Relaxed structures from a DFT study of Te on As's site at the antiphase boundary on (110) in GaAs (F-43m); after sliding sideways from the ideal structure

They can include metastable forms, forms that only their symmetry keeps from distorting, and reference structures, such as a clean host or a free molecule. Many lattices were held, and may come from another functional. Learned potentials proposed many of the starting structures, and made any amorphous part.

A periodic cell with the fault and a point defect at one site (107 As, 108 Ga and 1 Te atoms, charge +1), relaxed in r2SCAN:
216
Lattice="0 11.3437 0 -12.0318 0 0 0 0 36.1827" pbc="T T T"
Ga -10.026 3.006 0.911
Ga -6.015 2.999 0.935
Ga -2.006 3 0.935
As -8.019 4.418 0.933
As -4.011 4.413 0.931
As -0.001 4.418 0.932
Ga -10.026 8.675 0.941
Ga -6.011 8.675 0.936
Ga -2.009 8.676 0.935
As -8.02 10.088 0.934
As -4.01 10.093 0.931
As -0.001 10.089 0.933
Ga -8.003 0.162 2.924
Ga -4.01 0.15 2.933
Ga -0.017 0.163 2.923
As -10.026 1.564 2.921
Ga -4.01 5.822 2.924
Ga -8.011 5.853 2.912
Ga -0.01 5.853 2.912
As -6.008 1.579 2.956
As -2.012 1.58 2.956
As -10.026 7.256 2.96
As -6.003 7.252 2.951
As -2.017 7.253 2.95
Ga -10.026 3.15 4.769
Ga -6.007 3.015 4.945
Ga -2.014 3.014 4.946
As -4.01 4.435 4.944
As -7.991 4.463 4.931
As -0.03 4.463 4.932
As -8.012 10.078 4.918
As -4.011 10.099 4.946
As -0.009 10.079 4.918
Ga -10.027 8.675 4.97
Ga -6.001 8.667 4.958
Ga -2.021 8.668 4.958
As -5.987 1.516 6.937
As -2.034 1.516 6.938
As -10.027 7.169 6.946
As -6.013 7.164 6.945
As -2.008 7.165 6.945
Te -10.026 1.508 6.954
Ga -4.011 0.029 7.051
Ga -8.023 5.716 7.054
Ga -4.01 5.702 7.053
Ga 0.001 5.716 7.054
Ga -7.838 11.248 7.052
Ga -0.182 11.249 7.052
Ga -7.985 4.245 8.969
Ga -4.011 4.212 8.952
Ga -0.038 4.245 8.969
Ga -8.004 9.842 8.998
Ga -0.016 9.842 8.997
Ga -4.011 9.882 8.954
As -6.013 2.746 9.061
As -2.009 2.746 9.061
As -10.027 8.419 9.055
As -5.998 8.401 9.065
As -2.023 8.402 9.065
As -10.027 2.845 9.213
Ga -6.01 1.232 11.039
Ga -2.013 1.232 11.038
Ga -10.028 6.909 11.041
Ga -6.002 6.901 11.049
Ga -2.023 6.901 11.048
Ga -10.028 1.211 11.095
As -8.016 5.507 11.069
As -4.012 5.477 11.058
As -0.009 5.507 11.069
As -8.016 11.163 11.06
As -4.012 11.16 11.052
As -0.007 11.163 11.06
As -6.018 2.67 13.033
As -2.007 2.669 13.032
As -10.028 8.346 13.033
As -6.013 8.347 13.036
As -2.012 8.347 13.035
As -10.029 2.68 13.057
Ga -8.018 4.091 13.069
Ga -4.012 4.084 13.068
Ga -0.008 4.091 13.069
Ga -8.021 9.757 13.069
Ga -4.012 9.767 13.067
Ga -0.004 9.757 13.069
Ga -10.028 1.249 15.067
Ga -6.018 1.252 15.052
Ga -2.006 1.253 15.053
As -8.021 5.51 15.058
As -4.012 5.507 15.056
As -0.003 5.51 15.058
Ga -10.028 6.924 15.051
Ga -6.015 6.924 15.052
Ga -2.009 6.925 15.053
As -8.022 11.179 15.057
As -4.012 11.183 15.058
As -0.002 11.179 15.057
As -10.028 2.674 17.062
As -6.017 2.673 17.054
As -2.006 2.674 17.054
Ga -8.021 4.09 17.061
Ga -4.012 4.089 17.059
Ga -0.002 4.09 17.06
As -10.028 8.343 17.054
As -6.016 8.344 17.055
As -2.008 8.345 17.055
Ga -8.022 9.759 17.059
Ga -4.012 9.762 17.059
Ga -0.002 9.759 17.059
Ga -10.028 1.252 19.071
Ga -6.017 1.253 19.067
Ga -2.006 1.253 19.066
As -8.022 5.511 19.052
As -4.011 5.51 19.051
As -0.001 5.51 19.051
Ga -10.028 6.925 19.067
Ga -6.016 6.926 19.069
Ga -2.006 6.925 19.067
As -8.022 11.181 19.051
As -4.012 11.183 19.051
As -0.001 11.181 19.05
Ga -8.022 4.091 21.049
Ga -4.011 4.09 21.049
Ga -0.001 4.09 21.049
Ga -8.022 9.762 21.049
Ga -4.011 9.763 21.049
Ga -0.001 9.762 21.049
As -10.027 2.676 21.076
As -6.017 2.675 21.074
As -2.006 2.675 21.073
As -10.027 8.347 21.073
As -6.016 8.348 21.075
As -2.007 8.347 21.073
As -8.022 5.497 23.046
As -4.011 5.497 23.046
As -0.001 5.497 23.046
As -8.022 11.169 23.046
As -4.011 11.169 23.046
As -0.001 11.169 23.046
Ga -10.027 1.234 23.074
Ga -6.017 1.234 23.073
Ga -2.006 1.234 23.073
Ga -10.027 6.906 23.073
Ga -6.016 6.906 23.073
Ga -2.006 6.906 23.073
As -10.027 2.759 25.035
As -6.017 2.758 25.035
As -2.006 2.759 25.035
As -10.027 8.431 25.036
As -6.016 8.43 25.035
As -2.006 8.431 25.035
Ga -8.022 4.212 25.142
Ga -4.011 4.212 25.142
Ga -0.001 4.212 25.141
Ga -8.022 9.884 25.142
Ga -4.011 9.884 25.142
Ga -0.001 9.884 25.142
Ga -8.022 0.045 27.029
Ga -4.011 0.045 27.029
Ga -0.001 0.045 27.028
Ga -8.021 5.717 27.029
Ga -4.011 5.717 27.029
Ga -0.001 5.717 27.028
As -10.027 1.499 27.136
As -6.016 1.499 27.136
As -2.006 1.499 27.136
As -10.027 7.171 27.137
As -6.016 7.171 27.136
As -2.006 7.171 27.136
Ga -10.027 3.024 29.096
Ga -6.016 3.023 29.098
Ga -2.005 3.023 29.098
As -8.021 4.432 29.125
As -4.011 4.431 29.125
As 0 4.432 29.125
Ga -10.027 8.695 29.098
Ga -6.016 8.695 29.098
Ga -2.006 8.695 29.097
As -8.021 10.103 29.125
As -4.011 10.104 29.125
As 0 10.104 29.125
Ga -8.021 0.166 31.122
Ga -4.01 0.166 31.122
Ga 0 0.166 31.121
As -10.026 1.581 31.094
As -6.016 1.581 31.098
As -2.005 1.581 31.098
Ga -8.021 5.839 31.121
Ga -4.011 5.837 31.121
Ga -0.001 5.839 31.121
As -10.027 7.254 31.099
As -6.016 7.253 31.098
As -2.006 7.254 31.097
Ga -10.027 3.005 33.095
Ga -6.016 3.003 33.103
Ga -2.005 3.004 33.103
As -8.021 4.419 33.12
As -4.011 4.418 33.121
As 0 4.42 33.12
Ga -10.026 8.674 33.105
Ga -6.015 8.673 33.103
Ga -2.006 8.675 33.103
As -8.021 10.088 33.121
As -4.011 10.09 33.121
As 0 10.089 33.121
Ga -8.019 0.164 35.111
Ga -4.01 0.168 35.112
Ga -0.001 0.166 35.111
As -10.026 1.579 35.104
As -6.016 1.582 35.116
As -2.004 1.583 35.116
Ga -8.02 5.838 35.112
Ga -4.01 5.837 35.113
Ga 0 5.84 35.111
As -10.026 7.255 35.121
As -6.015 7.254 35.118
As -2.006 7.255 35.117

A periodic cell with the fault and a point defect at one site (107 As, 108 Ga and 1 Te atoms, charge +1), relaxed in r2SCAN:
216
Lattice="0 11.3437 0 -12.0318 0 0 0 0 36.1827" pbc="T T T"
Ga -10.01 2.999 0.937
Ga -6.016 2.988 0.945
Ga -2.021 2.998 0.937
As -8.014 4.415 0.931
As -4.017 4.415 0.931
As 0 4.401 0.901
Ga -10.016 8.687 0.927
Ga -6.015 8.654 0.938
Ga -2.015 8.686 0.927
As -8.007 10.086 0.925
As -4.023 10.086 0.925
As 0 10.091 0.936
Ga -0.001 5.958 2.76
Ga -8.004 0.136 2.929
Ga -4.028 0.136 2.929
Ga 0 0.145 2.943
As -10.014 1.551 2.941
As -2.018 1.551 2.942
Ga -8.014 5.824 2.923
Ga -4.018 5.823 2.922
As -6.016 1.577 2.969
As -6.016 7.249 2.97
As -9.998 7.28 2.957
As -2.035 7.28 2.957
Ga -9.844 2.881 4.981
Ga -2.187 2.883 4.98
Ga -6.016 3.006 4.976
As -7.994 4.45 4.955
Te 0 4.424 4.952
As -4.038 4.45 4.955
Ga -10.026 8.7 4.978
Ga -6.016 8.68 4.977
Ga -2.006 8.7 4.978
As -8.017 10.1 4.951
As -4.016 10.1 4.951
As -0.001 10.102 4.953
As -10.014 1.46 6.98
As -6.017 1.499 6.951
As -2.019 1.461 6.979
As -10.004 7.199 6.965
As -6.017 7.172 6.953
As -2.029 7.199 6.965
Ga -7.998 0.013 7.069
Ga -4.035 0.014 7.068
Ga -0.001 0.018 7.061
Ga -8.016 5.709 7.077
Ga -4.018 5.709 7.078
Ga -0.001 5.832 7.246
Ga -8.014 4.212 8.967
Ga -4.019 4.212 8.967
Ga -0.001 4.188 9.008
Ga -8.005 9.882 8.974
Ga -4.028 9.882 8.974
Ga -0.001 9.886 8.971
As -6.017 2.75 9.06
As -10.017 2.754 9.063
As -2.016 2.754 9.063
As -10.019 8.442 9.077
As -6.017 8.412 9.07
As -2.015 8.442 9.077
Ga -10.027 1.234 11.042
Ga -6.017 1.239 11.042
Ga -2.007 1.234 11.042
Ga -10.024 6.906 11.042
Ga -6.017 6.899 11.043
Ga -2.01 6.906 11.042
As -8.023 5.492 11.059
As -4.011 5.492 11.059
As -0.001 5.497 11.078
As -8.019 11.173 11.059
As -4.014 11.172 11.059
As -0.001 11.171 11.059
As -10.027 2.675 13.033
As -6.017 2.679 13.033
As -2.007 2.675 13.033
As -10.027 8.349 13.032
As -6.017 8.348 13.03
As -2.007 8.349 13.032
Ga -8.023 4.092 13.066
Ga -4.011 4.092 13.067
Ga -0.001 4.088 13.079
Ga -8.022 9.765 13.063
Ga -4.012 9.764 13.063
Ga -0.001 9.764 13.064
Ga -10.027 1.253 15.049
Ga -6.017 1.255 15.047
Ga -2.007 1.253 15.049
Ga -10.027 6.928 15.05
Ga -6.017 6.928 15.047
Ga -2.007 6.929 15.05
As -8.023 5.513 15.055
As -4.011 5.513 15.055
As -0.001 5.514 15.061
As -8.022 11.182 15.055
As -4.012 11.183 15.055
As -0.001 11.183 15.055
As -10.027 2.675 17.051
As -6.017 2.675 17.051
As -2.007 2.675 17.051
Ga -8.022 4.091 17.055
Ga -4.012 4.092 17.055
Ga -0.001 4.091 17.059
As -10.027 8.348 17.053
As -6.017 8.347 17.052
As -2.007 8.348 17.053
Ga -8.022 9.763 17.056
Ga -4.012 9.763 17.056
Ga -0.001 9.763 17.055
As -8.022 5.512 19.048
As -4.012 5.512 19.048
As -8.022 11.184 19.048
As -4.012 11.185 19.048
As -0.001 11.184 19.048
Ga -10.027 1.255 19.063
Ga -6.017 1.256 19.063
Ga -2.006 1.255 19.063
As -0.001 5.512 19.05
Ga -10.028 6.927 19.063
Ga -6.017 6.927 19.063
Ga -2.006 6.927 19.063
Ga -8.022 4.092 21.044
Ga -4.011 4.092 21.045
Ga -0.001 4.092 21.046
Ga -8.022 9.764 21.044
Ga -4.012 9.764 21.044
Ga -0.001 9.764 21.045
As -10.027 2.677 21.07
As -6.017 2.677 21.071
As -2.007 2.677 21.07
As -10.027 8.349 21.07
As -6.017 8.349 21.071
As -2.007 8.349 21.07
As -8.022 5.498 23.043
As -4.011 5.498 23.043
As -0.001 5.499 23.043
As -8.022 11.17 23.043
As -4.012 11.17 23.043
As -0.001 11.171 23.043
Ga -10.027 1.235 23.069
Ga -6.017 1.235 23.068
Ga -2.007 1.235 23.069
Ga -10.027 6.907 23.068
Ga -6.017 6.906 23.068
Ga -2.006 6.907 23.068
As -10.027 2.759 25.032
As -6.017 2.759 25.032
As -2.006 2.759 25.033
As -10.027 8.431 25.032
As -6.017 8.43 25.032
As -2.007 8.431 25.032
Ga -8.022 4.213 25.138
Ga -4.012 4.213 25.138
Ga -0.001 4.212 25.136
Ga -8.022 9.885 25.137
Ga -4.012 9.885 25.138
Ga -0.001 9.884 25.137
Ga -8.021 0.046 27.024
Ga -4.012 0.046 27.024
Ga -0.001 0.045 27.024
Ga -8.022 5.717 27.025
Ga -4.011 5.717 27.025
Ga -0.001 5.717 27.022
As -10.027 1.499 27.133
As -6.017 1.5 27.133
As -2.006 1.499 27.134
As -10.027 7.171 27.133
As -6.017 7.171 27.133
As -2.006 7.171 27.133
Ga -10.027 3.022 29.094
Ga -6.016 3.023 29.094
Ga -2.006 3.022 29.094
As -8.022 4.431 29.122
As -4.011 4.432 29.122
As 0 4.431 29.119
Ga -10.026 8.695 29.093
Ga -6.016 8.694 29.094
Ga -2.006 8.695 29.093
As -8.021 10.103 29.121
As -4.011 10.103 29.121
As 0 10.103 29.122
Ga -8.021 0.164 31.117
Ga -4.011 0.164 31.117
Ga 0 0.164 31.119
As -10.026 1.579 31.095
As -6.016 1.58 31.096
As -2.006 1.579 31.096
Ga -8.022 5.838 31.117
Ga -4.01 5.838 31.118
Ga 0 5.838 31.112
As -10.026 7.253 31.095
As -6.016 7.252 31.096
As -2.005 7.253 31.095
Ga -10.024 2.999 33.1
Ga -6.016 3.003 33.1
Ga -2.007 2.999 33.1
As -8.022 4.416 33.117
As -4.009 4.416 33.117
As 0 4.413 33.107
Ga -10.026 8.674 33.101
Ga -6.015 8.672 33.102
Ga -2.005 8.674 33.101
As -8.02 10.088 33.118
As -4.011 10.088 33.118
As 0 10.089 33.121
Ga -8.016 0.166 35.108
Ga -4.015 0.165 35.108
Ga 0.001 0.165 35.113
As -10.025 1.58 35.118
As -6.015 1.585 35.115
As -2.006 1.58 35.118
Ga -8.021 5.834 35.107
Ga -4.01 5.834 35.107
Ga 0.001 5.839 35.087
As -6.015 7.247 35.114
As -10.025 7.253 35.116
As -2.006 7.253 35.116

A periodic cell with the fault and a point defect at one site (107 As, 108 Ga and 1 Te atoms, charge +1), relaxed in r2SCAN:
216
Lattice="0 11.3437 0 -12.0318 0 0 0 0 36.1827" pbc="T T T"
Ga -10.025 3.119 0.768
Ga -6.005 2.984 0.937
Ga -2.012 2.985 0.937
As -7.99 4.441 0.932
As -4.009 4.412 0.943
As -0.028 4.441 0.932
Ga -5.997 8.64 0.942
Ga -2.022 8.641 0.942
As -8.008 10.054 0.912
As -4.01 10.081 0.942
As -0.011 10.055 0.912
Ga -10.025 8.649 0.955
Ga -7.843 0.021 2.946
Ga -0.174 0.022 2.947
Ga -4.009 0.142 2.949
Ga -12.03 5.839 2.949
Ga -8.021 5.838 2.948
Ga -4.009 5.819 2.949
Te -10.025 1.579 2.983
As -5.987 1.591 2.977
As -2.03 1.591 2.977
As -10.026 7.249 2.977
As -6.01 7.244 2.975
As -2.009 7.245 2.976
Ga -6.007 3.007 5.005
Ga -2.013 3.008 5.005
As -4.01 4.428 4.961
As -7.988 4.459 4.972
As -0.03 4.459 4.972
Ga -10.026 8.672 4.986
Ga -5.998 8.662 4.997
Ga -2.022 8.663 4.997
As -8.008 10.071 4.989
As -4.01 10.097 4.961
As -0.012 10.072 4.989
Ga -10.025 3.15 5.179
As -10.025 1.494 6.996
As -6.009 1.496 6.964
As -2.011 1.496 6.964
As -10.026 7.171 6.961
As -6.004 7.167 6.972
As -2.017 7.167 6.971
Ga -8.006 0.044 7.078
Ga -4.01 0.03 7.068
Ga -0.013 0.044 7.078
Ga -8.01 5.728 7.087
Ga -4.01 5.698 7.076
Ga -0.01 5.727 7.088
Ga -8.019 4.214 8.969
Ga -4.01 4.206 8.968
Ga -0.002 4.212 8.969
Ga -8.023 9.882 8.967
Ga -4.011 9.888 8.969
Ga 0.001 9.881 8.967
As -10.026 2.761 9.09
As -6.017 2.756 9.067
As -2.005 2.755 9.067
As -10.026 8.429 9.064
As -6.013 8.433 9.068
As -2.009 8.433 9.068
Ga -6.018 1.235 11.039
Ga -2.005 1.235 11.039
Ga -10.028 6.907 11.038
Ga -6.016 6.909 11.038
Ga -2.007 6.909 11.038
Ga -10.027 1.23 11.052
As -8.021 5.5 11.058
As -4.011 5.499 11.055
As -0.002 5.5 11.057
As -8.021 11.168 11.058
As -4.011 11.173 11.058
As -0.001 11.168 11.057
As -10.028 2.679 13.036
As -6.018 2.679 13.029
As -2.007 2.678 13.029
As -10.028 8.349 13.03
As -6.016 8.35 13.031
As -2.008 8.349 13.031
Ga -8.023 4.094 13.062
Ga -4.012 4.094 13.06
Ga -0.002 4.094 13.062
Ga -8.022 9.763 13.062
Ga -4.012 9.765 13.061
Ga -0.002 9.763 13.061
Ga -10.029 1.256 15.048
Ga -6.018 1.256 15.043
Ga -2.007 1.257 15.044
Ga -10.029 6.928 15.045
Ga -6.017 6.927 15.044
Ga -2.008 6.928 15.045
As -8.023 5.513 15.053
As -4.012 5.512 15.052
As -0.002 5.513 15.053
As -8.023 11.184 15.052
As -4.012 11.185 15.052
As -0.002 11.185 15.052
As -6.018 2.676 17.048
As -2.008 2.676 17.049
As -10.029 8.348 17.049
As -6.018 8.348 17.048
As -2.008 8.348 17.049
As -10.029 2.676 17.051
Ga -8.024 4.092 17.052
Ga -4.013 4.092 17.051
Ga -0.003 4.092 17.051
Ga -8.023 9.764 17.051
Ga -4.013 9.765 17.051
Ga -0.003 9.764 17.051
As -8.023 5.513 19.045
As -4.013 5.513 19.045
As -0.002 5.513 19.045
As -8.023 11.185 19.045
As -4.013 11.185 19.045
As -0.002 11.185 19.045
Ga -10.029 1.256 19.06
Ga -6.018 1.256 19.058
Ga -2.007 1.256 19.059
Ga -10.029 6.928 19.059
Ga -6.018 6.928 19.058
Ga -2.008 6.928 19.059
Ga -8.023 4.093 21.04
Ga -4.013 4.093 21.04
Ga -0.002 4.093 21.04
Ga -8.023 9.765 21.04
Ga -4.013 9.765 21.04
Ga -0.002 9.765 21.04
As -10.029 2.678 21.067
As -6.018 2.678 21.067
As -2.007 2.678 21.067
As -6.018 8.35 21.067
As -2.008 8.35 21.067
As -10.029 8.35 21.067
As -8.023 5.499 23.039
As -4.012 5.499 23.04
As -0.002 5.5 23.039
As -8.023 11.171 23.039
As -4.012 11.171 23.039
As -0.002 11.171 23.039
Ga -10.028 1.236 23.063
Ga -6.017 1.235 23.063
Ga -2.007 1.236 23.064
Ga -10.028 6.908 23.064
Ga -6.017 6.907 23.063
Ga -2.007 6.908 23.064
As -10.027 2.76 25.026
As -6.017 2.759 25.028
As -2.006 2.759 25.029
As -10.027 8.432 25.029
As -6.017 8.431 25.028
As -2.007 8.432 25.029
Ga -8.022 4.213 25.132
Ga -4.012 4.213 25.133
Ga -0.001 4.213 25.132
Ga -8.022 9.885 25.133
Ga -4.012 9.885 25.133
Ga -0.001 9.885 25.133
Ga -8.021 0.045 27.02
Ga -4.011 0.045 27.02
Ga -0.001 0.045 27.02
Ga -8.021 5.717 27.019
Ga -4.011 5.717 27.02
Ga -0.001 5.717 27.019
As -10.027 1.499 27.126
As -6.017 1.499 27.13
As -2.006 1.499 27.13
As -10.027 7.17 27.13
As -6.016 7.171 27.128
As -2.006 7.17 27.129
Ga -10.026 3.023 29.082
Ga -6.016 3.023 29.089
Ga -2.005 3.023 29.089
As -8.021 4.432 29.118
As -4.011 4.431 29.119
As 0 4.432 29.118
Ga -10.026 8.692 29.09
Ga -6.015 8.692 29.089
Ga -2.006 8.693 29.089
As -8.021 10.1 29.118
As -4.011 10.102 29.119
As 0 10.101 29.119
Ga -8.019 0.161 31.113
Ga -4.01 0.165 31.113
Ga -0.001 0.161 31.113
As -10.026 1.575 31.079
As -6.016 1.578 31.09
As -2.004 1.578 31.091
Ga -8.02 5.836 31.114
Ga -4.01 5.835 31.115
Ga 0 5.837 31.114
As -10.026 7.252 31.095
As -6.015 7.251 31.092
As -2.005 7.251 31.092
Ga -10.026 3.001 33.072
Ga -6.015 2.996 33.094
Ga -2.004 2.997 33.094
As -8.019 4.414 33.116
As -4.01 4.409 33.113
As 0 4.415 33.116
Ga -10.025 8.671 33.101
Ga -6.01 8.672 33.095
Ga -2.009 8.672 33.095
As -8.019 10.085 33.117
As -4.01 10.091 33.115
As 0 10.085 33.118
Ga -4.009 0.15 35.116
Ga -8.003 0.161 35.107
Ga -0.016 0.161 35.107
As -10.025 1.564 35.08
As -6.008 1.578 35.114
As -2.011 1.579 35.114
Ga -8.009 5.847 35.098
Ga -4.009 5.816 35.108
Ga -0.009 5.847 35.099
As -6.001 7.248 35.107
As -2.017 7.249 35.107
As -10.025 7.252 35.118

A periodic cell with the fault and a point defect at one site (107 As, 108 Ga and 1 Te atoms, charge +1), relaxed in r2SCAN:
216
Lattice="0 11.3437 0 -12.0318 0 0 0 0 36.1827" pbc="T T T"
As -8.016 10.079 0.95
Ga -9.848 2.855 0.963
Ga -2.181 2.857 0.963
Ga -6.015 2.978 0.963
As -7.995 4.426 0.95
As -4.036 4.426 0.95
Te 0 4.413 0.952
Ga -10.026 8.673 0.962
Ga -6.016 8.653 0.963
Ga -2.005 8.673 0.962
As -4.016 10.078 0.95
As 0 10.082 0.951
Ga -8.002 0.13 2.968
Ga -4.029 0.131 2.968
Ga 0 0.14 2.956
As -10.013 1.545 3.012
As -2.018 1.545 3.012
As -6.016 1.573 2.984
Ga -8.013 5.819 2.975
Ga -4.019 5.819 2.975
As -6.016 7.246 2.984
As -9.995 7.278 2.997
As -2.037 7.278 2.997
Ga 0 5.958 3.145
Ga -10.009 3.017 5.003
Ga -6.016 3.006 4.995
Ga -2.022 3.016 5.003
As -8.014 4.427 4.973
As -4.018 4.428 4.973
As 0 4.412 5.005
Ga -10.015 8.707 5.014
Ga -6.016 8.673 5.003
Ga -2.017 8.707 5.014
As -8.006 10.1 4.979
As -4.026 10.1 4.979
As 0 10.103 4.969
As -10.026 1.497 6.962
As -6.016 1.501 6.966
As -2.006 1.496 6.962
As -10.026 7.172 6.962
As -6.016 7.163 6.966
As -2.006 7.171 6.962
Ga -8.017 0.046 7.077
Ga -4.015 0.045 7.077
Ga 0 0.043 7.073
Ga -8.023 5.713 7.077
Ga -4.009 5.713 7.078
Ga 0 5.719 7.098
Ga -8.023 4.213 8.966
Ga -4.009 4.213 8.966
Ga 0 4.209 8.978
Ga -8.021 9.885 8.964
Ga -4.011 9.885 8.964
Ga 0 9.884 8.963
As -10.026 2.757 9.064
As -6.016 2.763 9.065
As -2.006 2.757 9.064
As -10.026 8.431 9.064
As -6.016 8.431 9.063
As -2.006 8.431 9.064
Ga -10.027 1.235 11.034
Ga -6.016 1.237 11.033
Ga -2.005 1.234 11.034
Ga -10.027 6.909 11.035
Ga -6.016 6.909 11.033
Ga -2.005 6.909 11.035
As -8.022 5.501 11.054
As -4.01 5.501 11.055
As 0 5.501 11.061
As -8.021 11.171 11.054
As -4.011 11.171 11.054
As 0 11.17 11.053
As -10.027 2.679 13.026
As -6.016 2.68 13.026
As -2.006 2.679 13.026
As -10.026 8.352 13.027
As -6.016 8.351 13.027
As -2.005 8.352 13.027
Ga -8.021 4.094 13.057
Ga -4.011 4.094 13.057
Ga 0 4.093 13.061
Ga -8.021 9.766 13.058
Ga -4.011 9.766 13.058
Ga 0 9.766 13.057
Ga -10.027 1.258 15.039
Ga -6.016 1.258 15.039
Ga -2.006 1.258 15.039
As -8.022 5.514 15.049
As -4.01 5.514 15.049
Ga -10.027 6.93 15.04
Ga -6.016 6.929 15.039
Ga -2.005 6.93 15.04
As -8.021 11.186 15.049
As -4.011 11.186 15.049
As 0 11.186 15.049
As 0 5.515 15.051
As -10.027 2.677 17.046
As -6.016 2.678 17.044
As -2.005 2.677 17.046
Ga -8.022 4.094 17.047
Ga -4.01 4.094 17.047
Ga 0 4.094 17.047
As -10.027 8.35 17.046
As -6.016 8.35 17.045
As -2.006 8.35 17.046
Ga -8.022 9.766 17.047
Ga -4.011 9.766 17.047
Ga 0 9.766 17.046
As -8.022 5.515 19.042
As -4.011 5.515 19.042
As 0 5.515 19.041
As -8.021 11.186 19.042
As -4.011 11.186 19.042
As 0 11.186 19.042
Ga -10.027 1.257 19.054
Ga -6.016 1.258 19.053
Ga -2.006 1.257 19.054
Ga -10.027 6.93 19.054
Ga -6.016 6.93 19.053
Ga -2.006 6.93 19.054
Ga -8.021 4.095 21.036
Ga -4.011 4.094 21.036
Ga 0 4.094 21.034
Ga -8.021 9.767 21.036
Ga -4.011 9.766 21.036
Ga 0 9.767 21.036
As -10.027 2.68 21.064
As -6.016 2.679 21.064
As -2.006 2.679 21.064
As -10.027 8.352 21.064
As -6.016 8.351 21.064
As -2.006 8.352 21.064
As -8.022 5.5 23.036
As -4.01 5.5 23.036
As 0 5.501 23.033
As -8.021 11.172 23.036
As -4.011 11.172 23.036
As 0 11.173 23.037
Ga -10.026 1.238 23.059
Ga -6.016 1.237 23.059
Ga -2.006 1.238 23.059
Ga -10.026 6.909 23.058
Ga -6.016 6.908 23.059
Ga -2.006 6.909 23.058
As -10.026 2.76 25.027
As -6.016 2.761 25.026
As -2.006 2.76 25.027
As -10.026 8.433 25.025
As -6.016 8.431 25.025
As -2.006 8.433 25.025
Ga -8.021 4.214 25.129
Ga -4.011 4.214 25.129
Ga 0 4.213 25.124
Ga -8.02 9.886 25.128
Ga -4.011 9.886 25.128
Ga 0 9.885 25.128
Ga -8.02 0.044 27.016
Ga -4.012 0.044 27.016
Ga 0 0.043 27.018
Ga -8.021 5.718 27.016
Ga -4.01 5.718 27.016
Ga 0 5.719 27.008
As -10.026 1.497 27.126
As -6.016 1.5 27.127
As -2.005 1.496 27.126
As -10.027 7.172 27.126
As -6.016 7.172 27.127
As -2.005 7.172 27.126
Ga -10.025 3.018 29.085
Ga -6.016 3.023 29.085
Ga -2.006 3.018 29.085
As -8.022 4.429 29.114
As -4.009 4.429 29.114
As 0 4.425 29.102
Ga -10.025 8.694 29.086
Ga -6.016 8.693 29.087
Ga -2.006 8.693 29.086
As -8.02 10.103 29.116
As -4.01 10.102 29.116
As 0 10.102 29.119
Ga -8.016 0.163 31.11
Ga -4.015 0.163 31.111
Ga 0 0.163 31.115
As -10.025 1.577 31.093
As -6.015 1.582 31.089
As -2.006 1.577 31.093
Ga -8.021 5.831 31.108
Ga -4.01 5.831 31.108
Ga 0 5.835 31.086
As -10.025 7.25 31.09
As -6.015 7.244 31.087
As -2.006 7.249 31.09
Ga -10.01 2.996 33.097
Ga -6.015 2.984 33.105
Ga -2.021 2.996 33.097
As -8.014 4.412 33.114
As -4.017 4.412 33.114
As 0 4.399 33.082
Ga -10.016 8.683 33.086
Ga -6.016 8.651 33.096
Ga -2.015 8.683 33.086
As -8.007 10.083 33.108
As -4.024 10.083 33.108
As 0 10.086 33.118
Ga 0 5.956 34.941
Ga -8.003 0.131 35.114
Ga -4.028 0.131 35.114
Ga 0 0.14 35.126
As -10.014 1.547 35.098
As -2.017 1.547 35.098
As -6.016 1.574 35.126
Ga -8.013 5.82 35.107
Ga -4.018 5.82 35.107
As -6.016 7.247 35.127
As -9.996 7.277 35.114
As -2.035 7.277 35.114
